Relaxed structures: Fm-3m HfN(100) on I4/mcm Hf2Si(001)

4 cells of HfN(100) on 1 of Hf2Si(001), with [01-1] along [100]; the film is strained by +2.4% and +2.4% in the plane and −0.6% along its normal. The learned potential PET-MAD placed the film on the substrate, for up to three pairs of terminations. DFT then relaxed up to 6 Å on each side of the interface, with the rest of the substrate held and the rest of the film rigid, and the same atoms of each slab alone.

The interface (44 Hf, 24 N and 10 Si atoms), relaxed in r2SCAN+rVV10:
78
Lattice="6.5379 0 0 0 6.5379 0 0 0 38.4" pbc="T T F"
Si 6.536 0.005 6.62
Si 3.271 3.27 6.619
Hf 2.174 1.095 7.758
Hf 5.445 2.179 7.765
Hf 1.094 4.365 7.755
Hf 4.362 5.445 7.757
Si 0.001 0 9.069
Si 3.267 3.271 9.069
Hf 4.286 1.019 10.341
Hf 1.018 2.25 10.343
Hf 5.519 4.287 10.342
Hf 2.249 5.52 10.345
Si 0 0 11.655
Si 3.269 3.269 11.655
Hf 2.246 1.023 12.944
Hf 5.515 2.246 12.944
Hf 1.023 4.292 12.944
Hf 4.292 5.515 12.944
Si 0 0 14.219
Si 3.269 3.269 14.219
Hf 4.296 1.028 15.446
Hf 1.027 2.242 15.446
Hf 5.51 4.297 15.446
Hf 2.241 5.511 15.446
Si 6.537 0.001 16.836
Si 3.268 3.27 16.835
Hf 1.772 1.497 18.34
Hf 5.041 1.775 18.34
Hf 1.494 4.766 18.34
Hf 4.762 5.045 18.339
Hf 3.267 0.002 20.518
Hf 6.536 0.002 20.489
Hf 3.267 3.271 20.489
Hf 6.536 3.271 20.518
N 1.654 1.615 20.555
N 4.923 1.658 20.555
N 1.611 4.884 20.555
N 4.88 4.927 20.554
N 6.535 0.003 22.741
Hf 1.639 1.631 22.716
Hf 4.907 1.644 22.716
N 3.266 3.272 22.741
Hf 1.625 4.9 22.716
Hf 4.895 4.912 22.716
N 3.267 0.003 22.76
N 6.535 3.271 22.76
Hf 3.267 0.002 25.005
Hf 6.536 0.002 25.001
N 1.631 1.639 24.98
N 4.899 1.635 24.98
Hf 3.267 3.272 25.001
Hf 6.536 3.272 25.005
N 1.634 4.908 24.98
N 4.904 4.904 24.98
N 3.267 0.003 27.225
N 6.536 0.003 27.225
Hf 1.633 1.637 27.225
Hf 4.902 1.637 27.225
N 3.267 3.272 27.225
N 6.536 3.272 27.225
Hf 1.633 4.906 27.225
Hf 4.902 4.906 27.225
Hf 0.001 0.002 29.461
Hf 3.27 0.002 29.461
N 1.637 1.637 29.488
N 4.906 1.637 29.488
Hf 0.001 3.271 29.461
Hf 3.27 3.271 29.461
N 1.637 4.906 29.488
N 4.906 4.906 29.488
Hf 1.638 1.637 31.602
Hf 4.907 1.637 31.602
Hf 1.638 4.905 31.602
Hf 4.907 4.905 31.602
N 0.005 0.002 31.782
N 3.274 0.002 31.782
N 0.005 3.271 31.782
N 3.274 3.271 31.782

The strained slab of Fm-3m HfN(100) alone (24 Hf and 24 N atoms), relaxed in r2SCAN+rVV10:
48
Lattice="6.5379 0 0 0 6.5379 0 0 0 25.6" pbc="T T F"
N 1.628 1.641 7.158
N 4.897 1.641 7.158
N 1.628 4.91 7.158
N 4.897 4.91 7.158
Hf 3.262 0.007 7.329
Hf 6.531 0.006 7.329
Hf 3.262 3.276 7.329
Hf 6.531 3.275 7.329
N 3.263 0.007 9.414
N 6.532 0.007 9.414
N 3.263 3.276 9.414
N 6.532 3.276 9.414
Hf 1.628 1.641 9.488
Hf 4.897 1.641 9.488
Hf 1.628 4.91 9.488
Hf 4.897 4.91 9.488
Hf 3.263 0.007 11.647
Hf 6.532 0.007 11.647
Hf 3.263 3.276 11.647
Hf 6.532 3.276 11.647
N 1.629 1.642 11.733
N 4.897 1.642 11.733
N 1.629 4.911 11.732
N 4.898 4.911 11.733
N 3.263 0.007 13.915
N 6.532 0.007 13.915
Hf 1.629 1.642 13.915
Hf 4.898 1.642 13.915
N 3.263 3.276 13.915
N 6.532 3.276 13.915
Hf 1.629 4.911 13.915
Hf 4.898 4.911 13.915
Hf 3.266 0.007 16.151
Hf 6.535 0.007 16.151
N 1.633 1.641 16.179
N 4.902 1.641 16.179
Hf 3.266 3.275 16.151
Hf 6.535 3.275 16.151
N 1.633 4.91 16.179
N 4.902 4.91 16.179
Hf 1.634 1.641 18.293
Hf 4.903 1.641 18.293
Hf 1.634 4.91 18.293
Hf 4.903 4.91 18.293
N 0.002 0.007 18.472
N 3.27 0.007 18.472
N 0.002 3.276 18.472
N 3.27 3.276 18.472

The interface (44 Hf, 24 N and 10 Si atoms), relaxed in r2SCAN+rVV10:
78
Lattice="6.5379 0 0 0 6.5379 0 0 0 38.4" pbc="T T F"
Hf 4.332 1.062 6.904
Hf 1.061 2.208 6.907
Hf 5.475 4.332 6.907
Hf 2.209 5.481 6.909
Si 6.537 0 8.127
Si 3.27 3.268 8.126
Hf 2.243 1.027 9.382
Hf 5.511 2.243 9.385
Hf 1.025 4.297 9.382
Hf 4.296 5.51 9.383
Si 0.002 0 10.692
Si 3.27 3.268 10.692
Hf 4.292 1.023 11.991
Hf 1.023 2.246 11.991
Hf 5.515 4.292 11.991
Hf 2.246 5.515 11.991
Si 0 0.001 13.264
Si 3.268 3.27 13.264
Hf 2.242 1.027 14.582
Hf 5.511 2.244 14.582
Hf 1.025 4.296 14.582
Hf 4.293 5.513 14.581
Si 6.536 0.002 15.833
Si 3.267 3.271 15.833
Hf 4.318 1.054 17.105
Hf 1.05 2.219 17.104
Hf 5.484 4.323 17.107
Hf 2.215 5.489 17.105
Si 6.534 0.004 18.412
Si 3.265 3.273 18.411
Hf 1.745 1.524 20.092
Hf 5.014 1.755 20.092
Hf 1.514 4.793 20.093
Hf 4.783 5.024 20.093
N 3.264 0.005 20.248
N 6.532 3.275 20.248
N 6.533 0.005 20.329
N 3.264 3.274 20.329
N 1.63 1.639 22.35
N 4.899 1.641 22.351
N 1.628 4.908 22.35
N 4.897 4.91 22.351
Hf 3.264 0.006 22.47
Hf 6.532 0.006 22.496
Hf 3.263 3.275 22.496
Hf 6.532 3.275 22.47
N 3.264 0.006 24.717
N 6.532 0.006 24.724
Hf 1.636 1.633 24.665
Hf 4.905 1.647 24.665
N 3.264 3.275 24.724
N 6.533 3.275 24.717
Hf 1.622 4.902 24.665
Hf 4.891 4.916 24.665
Hf 3.264 0.006 26.92
Hf 6.533 0.006 26.92
N 1.629 1.641 26.92
N 4.898 1.641 26.92
Hf 3.264 3.275 26.92
Hf 6.533 3.275 26.92
N 1.629 4.91 26.92
N 4.898 4.91 26.92
N 3.268 0.005 29.183
N 6.537 0.005 29.183
Hf 1.632 1.64 29.156
Hf 4.901 1.64 29.156
N 3.268 3.275 29.183
N 6.537 3.275 29.183
Hf 1.632 4.909 29.156
Hf 4.901 4.909 29.156
Hf 0 0.005 31.297
Hf 3.269 0.005 31.297
Hf 0 3.274 31.297
Hf 3.269 3.274 31.297
N 1.637 1.64 31.477
N 4.905 1.64 31.477
N 1.637 4.909 31.477
N 4.905 4.909 31.477

The interface (44 Hf, 24 N and 10 Si atoms), relaxed in r2SCAN+rVV10:
78
Lattice="6.5379 0 0 0 6.5379 0 0 0 40.32" pbc="T T F"
Si 3.275 3.272 7.257
Hf 2.204 1.096 8.468
Hf 5.445 2.21 8.475
Hf 1.098 4.335 8.468
Hf 4.327 5.446 8.473
Si 0.001 0 9.666
Si 3.268 3.27 9.728
Hf 4.293 1.018 10.968
Hf 1.019 2.244 10.971
Hf 5.521 4.294 10.97
Hf 2.244 5.521 10.973
Si 0.001 0 12.267
Si 3.271 3.269 12.3
Hf 2.246 1.023 13.574
Hf 5.515 2.246 13.574
Hf 1.023 4.292 13.574
Hf 4.292 5.515 13.574
Si 0 0.001 14.872
Si 3.269 3.269 14.858
Hf 4.291 1.032 16.175
Hf 1.031 2.247 16.175
Hf 5.506 4.293 16.175
Hf 2.245 5.508 16.175
Si 3.268 3.271 17.442
Si 0.001 0.002 17.455
Hf 2.212 1.034 18.69
Hf 5.504 2.213 18.686
Hf 1.029 4.326 18.687
Hf 4.325 5.51 18.683
Si 3.267 3.277 20.02
Hf 4.824 1.502 21.707
Hf 1.482 1.722 21.707
Hf 5.043 4.845 21.706
Hf 1.7 5.064 21.706
N 3.261 0.016 21.819
N 6.533 3.285 21.819
N 6.532 0.015 21.912
N 3.264 3.283 21.912
N 1.623 1.647 23.96
N 4.899 1.645 23.959
Hf 3.263 3.284 24.044
N 1.626 4.923 23.958
N 4.901 4.92 23.958
Hf 3.262 0.015 24.051
Hf 6.531 0.015 24.071
Hf 6.532 3.284 24.051
N 3.263 0.016 26.299
N 6.532 0.015 26.318
Hf 4.884 1.648 26.263
Hf 1.626 1.663 26.263
N 3.263 3.284 26.285
N 6.532 3.284 26.3
Hf 1.642 4.92 26.263
Hf 4.899 4.905 26.263
Hf 3.263 0.015 28.508
Hf 6.532 0.015 28.508
N 1.629 1.65 28.508
N 4.897 1.65 28.508
Hf 3.263 3.284 28.508
Hf 6.532 3.284 28.508
N 1.629 4.919 28.508
N 4.897 4.919 28.508
Hf 1.631 1.649 30.744
Hf 4.9 1.649 30.744
Hf 1.631 4.918 30.744
Hf 4.9 4.918 30.744
N 3.267 0.015 30.771
N 6.536 0.015 30.771
N 3.267 3.284 30.771
N 6.536 3.284 30.771
Hf 3.268 0.015 32.885
Hf 6.537 0.015 32.885
Hf 3.268 3.284 32.885
Hf 6.537 3.284 32.885
N 1.636 1.649 33.065
N 4.905 1.649 33.065
N 1.636 4.918 33.065
N 4.905 4.918 33.065
